Relaxed structures from a DFT study of gaseous Rh(allyl)3; name: tris(allyl)rhodium

They can include metastable forms and fragments. An ion may have rearranged or come apart. Learned potentials proposed many of the starting structures.

The cation of Rh(allyl)3 (9 C, 15 H and 1 Rh atoms, charge +1, doublet), relaxed in ωB97X-D3(BJ):
25
pbc="F F F"
Rh -0.048 -0.11 -0.079
C -0.663 0.817 1.847
C -1.352 1.45 0.789
C -2.219 0.722 -0.042
H 0.11 1.375 2.383
H -1.138 0.012 2.409
H -1.079 2.468 0.497
H -2.731 -0.171 0.326
H -2.614 1.179 -0.953
C 0.695 -1.832 -1.159
C 0.544 -2.209 0.192
C -0.726 -2.017 0.763
H 1.687 -1.82 -1.618
H -0.145 -1.972 -1.853
H 1.42 -2.368 0.828
H -0.864 -2.135 1.84
H -1.615 -2.195 0.147
C 0.628 1.142 -1.796
C 1.253 1.561 -0.614
C 1.983 0.619 0.156
H 1.097 0.403 -2.449
H -0.108 1.798 -2.27
H 0.977 2.518 -0.163
H 2.597 -0.134 -0.343
H 2.309 0.898 1.162

The anion of Rh(allyl)3 (9 C, 15 H and 1 Rh atoms, charge -1, doublet), relaxed in ωB97X-D3(BJ):
25
pbc="F F F"
Rh -0.13 0.234 0.236
C -0.39 1.387 -1.57
C 0.466 2.047 -0.644
C 0.003 2.429 0.641
H 0.049 1.007 -2.499
H -1.449 1.667 -1.631
H 1.548 2.039 -0.838
H -1.032 2.772 0.765
H 0.723 2.834 1.362
C 0.08 -1.633 -0.776
C 1.543 -1.644 -0.796
C 2.374 -1.247 -1.798
H -0.35 -2.458 -0.185
H -0.372 -1.605 -1.782
H 2.02 -1.962 0.144
H 3.46 -1.211 -1.659
H 1.979 -0.909 -2.764
C -0.173 -0.848 2.148
C -1.363 -0.078 1.967
C -2.295 -0.303 0.938
H 0.502 -0.55 2.959
H -0.187 -1.924 1.937
H -1.469 0.843 2.554
H -3.117 0.407 0.799
H -2.42 -1.292 0.49
